Relaxed surfaces of SbP (Fm-3m)

Miller indices refer to the conventional cell with roughly a = 5.5 Å. A slab's termination, or an adsorbate's site, needn't be the most stable one. Unless it was free, the lattice is the bulk crystal's, which may come from another functional.

A (331) slab (12 P and 12 Sb atoms), relaxed in r2SCAN with the first 10 atoms held:
24
Lattice="3.9601 0 0 1.9801 8.6309 0 0 0 29.0556" pbc="T T F"
Sb 3.96 0.909 11.637
P 1.98 6.814 12.279
Sb 1.98 4.088 12.922
P 1.98 1.363 13.564
Sb 3.96 7.268 14.207
P 3.96 4.543 14.849
Sb 3.96 1.817 15.491
P 1.98 7.722 16.134
Sb 1.98 4.997 16.776
P 1.98 2.271 17.419
P 3.96 2.834 7.269
Sb 3.96 0.361 7.711
P 1.98 5.827 8.436
Sb 1.98 3.338 8.906
P 1.98 0.325 9.52
Sb 3.96 6.358 10.072
P 3.96 3.528 11.188
Sb 3.96 8.343 17.901
P 3.96 5.43 19.128
Sb 3.96 2.832 19.604
P 1.98 8.516 20.122
Sb 1.98 6.023 20.768
P 1.98 2.898 21.368
Sb 1.98 0.427 21.809

A (100) slab (6 P and 6 Sb atoms), relaxed in r2SCAN with the first 4 atoms held:
12
Lattice="3.9601 0 0 0 3.9601 0 0 0 28.2812" pbc="T T F"
P 0 0 12.74
Sb 1.98 1.98 12.74
Sb 0 0 15.541
P 1.98 1.98 15.541
Sb 1.98 1.98 7.124
P 0 0 7.269
Sb 0 0 9.838
P 1.98 1.98 9.804
Sb 1.98 1.98 18.444
P 0 0 18.477
P 1.98 1.98 21.012
Sb 0 0 21.157

A (311) slab (9 P and 9 Sb atoms), relaxed in r2SCAN with the first 8 atoms held:
18
Lattice="3.9601 0 0 -1.9801 6.5671 0 0 0 28.6331" pbc="T T F"
P 0 2.388 11.362
Sb 1.98 4.179 12.206
P 0 5.97 13.05
Sb 0 1.194 13.894
P 1.98 2.985 14.739
Sb 0 4.776 15.583
P 0 0 16.427
Sb 1.98 1.791 17.272
Sb 1.978 6.48 7.252
P 1.978 1.451 7.912
Sb -0.003 3.625 8.911
P 1.978 5.231 9.588
Sb 1.98 0.694 10.545
P 0 3.421 18.073
Sb 1.982 5.584 19.073
P 1.982 0.603 19.618
Sb 0.001 2.822 20.716
P 1.981 4.378 21.339

A (210) slab (24 P and 24 Sb atoms), relaxed in r2SCAN with the first 20 atoms held:
48
Lattice="6.8591 0 0 -2.2864 10.225 0 0 0 29.3076" pbc="T T F"
Sb 4.573 1.022 12.149
P 5.716 3.579 12.149
Sb 0 6.135 12.149
P 1.143 8.691 12.149
P 0 0 13.402
Sb 1.143 2.556 13.402
P 2.286 5.112 13.402
Sb 3.43 7.669 13.402
P 3.43 1.534 14.654
Sb 4.573 4.09 14.654
P -1.143 6.646 14.654
Sb 0 9.202 14.654
Sb 5.716 0.511 15.906
P 0 3.067 15.906
Sb 1.143 5.624 15.906
P 2.286 8.18 15.906
Sb 2.286 2.045 17.158
P 3.43 4.601 17.158
Sb 4.573 7.157 17.158
P -1.143 9.714 17.158
Sb 0.115 0.099 7.326
P 1.076 2.435 7.254
Sb 3.307 1.757 8.366
P 4.461 4.018 8.442
Sb -1.107 6.819 8.462
P -0.142 9.181 8.481
Sb -0.136 3.235 9.452
P 0.881 5.622 9.615
P 5.757 0.391 9.69
Sb 2.359 8.303 9.714
Sb 3.54 4.641 10.79
P 4.534 7.064 10.793
P 2.339 1.929 10.853
Sb -1.096 9.835 10.864
Sb 5.675 3.704 18.401
P 4.439 1.004 18.452
P -0.062 6.049 18.51
Sb 1.241 8.792 18.519
P 3.382 7.598 19.514
Sb 2.302 5.299 19.718
Sb -1.992 10.213 19.791
P 1.371 2.395 19.858
P 4.695 3.955 20.832
P 0.051 9.086 20.82
Sb 3.649 1.653 20.908
Sb -0.926 6.74 20.953
Sb 0.073 3.291 22.015
P 1.115 5.592 22.039
